Relaxed structures: Fddd Sc2S3(001) on F-43m InP(110)

2 cells of Sc2S3(001) on 3 of InP(110), with [100] along [1-1-2]; the film is strained by −1.8% and −2.4% in the plane and +1.2% along its normal. The learned potential PET-MAD placed the film on the substrate, for up to three pairs of terminations. DFT then relaxed up to 6 Å on each side of the interface, with the rest of the substrate held and the rest of the film rigid, and the same atoms of each slab alone.

The strained slab of Fddd Sc2S3(001) alone (48 S and 32 Sc atoms), relaxed in r2SCAN+rVV10:
80
Lattice="4.162 5.886 0 -8.3241 5.886 0 0 0 33.6" pbc="T T F"
S -1.67 1.433 6.593
S -5.603 4.24 6.593
S 0.64 4.24 6.594
S -3.752 7.32 6.591
Sc -3.636 2.838 6.865
Sc -5.718 8.724 6.864
Sc -0.516 2.837 8.378
Sc -4.678 5.78 8.394
Sc 1.566 5.781 8.394
Sc -2.596 8.722 8.375
S -2.595 4.325 8.5
S -6.759 7.235 8.497
S -0.515 7.236 8.496
S -4.676 10.212 8.499
S -1.56 1.401 10.252
S -5.713 4.273 10.254
S 0.53 4.273 10.254
S -3.641 7.287 10.252
Sc -3.639 2.836 10.361
Sc -5.718 8.721 10.36
Sc -0.515 2.838 12.141
Sc -2.596 8.724 12.141
S -2.605 4.271 12.193
S -6.753 7.29 12.195
S -0.51 7.29 12.195
S -4.686 10.157 12.193
S -1.533 1.396 14.01
Sc -3.637 2.836 14.047
S -5.737 4.283 14.009
S 0.506 4.283 14.009
Sc -7.8 5.78 13.971
Sc -1.557 5.78 13.971
S -3.614 7.282 14.01
Sc -5.718 8.722 14.047
S -2.563 4.331 15.824
S -6.797 7.23 15.825
S -0.554 7.23 15.825
S -4.644 10.217 15.824
Sc -0.517 2.841 15.877
Sc -2.598 8.726 15.877
Sc -7.801 5.782 17.722
Sc -1.558 5.782 17.722
S -1.52 1.389 17.775
S -5.758 4.288 17.775
S 0.485 4.288 17.775
S -3.601 7.275 17.775
Sc -0.517 2.838 19.629
S -2.576 4.339 19.592
Sc -4.678 5.778 19.55
Sc 1.565 5.778 19.55
S -6.777 7.226 19.589
S -0.534 7.226 19.589
Sc -2.598 8.724 19.629
S -4.657 10.225 19.592
S -1.566 1.328 21.405
S -5.713 4.347 21.406
S 0.53 4.347 21.406
S -3.647 7.214 21.405
Sc -7.8 5.783 21.458
Sc -1.557 5.783 21.458
Sc -4.679 5.78 23.239
Sc 1.564 5.78 23.239
S -2.601 4.344 23.347
S -6.754 7.219 23.343
S -0.511 7.219 23.343
S -4.682 10.23 23.347
S -1.555 1.383 25.102
S -5.717 4.294 25.105
S 0.526 4.294 25.105
S -3.636 7.269 25.102
Sc -3.637 2.838 25.204
Sc -7.8 5.78 25.225
Sc -1.557 5.78 25.225
Sc -5.718 8.724 25.204
Sc -4.679 5.783 26.737
Sc 1.565 5.783 26.737
S -2.713 4.38 27.009
S -6.644 7.183 27.008
S -0.401 7.183 27.008
S -4.794 10.266 27.009
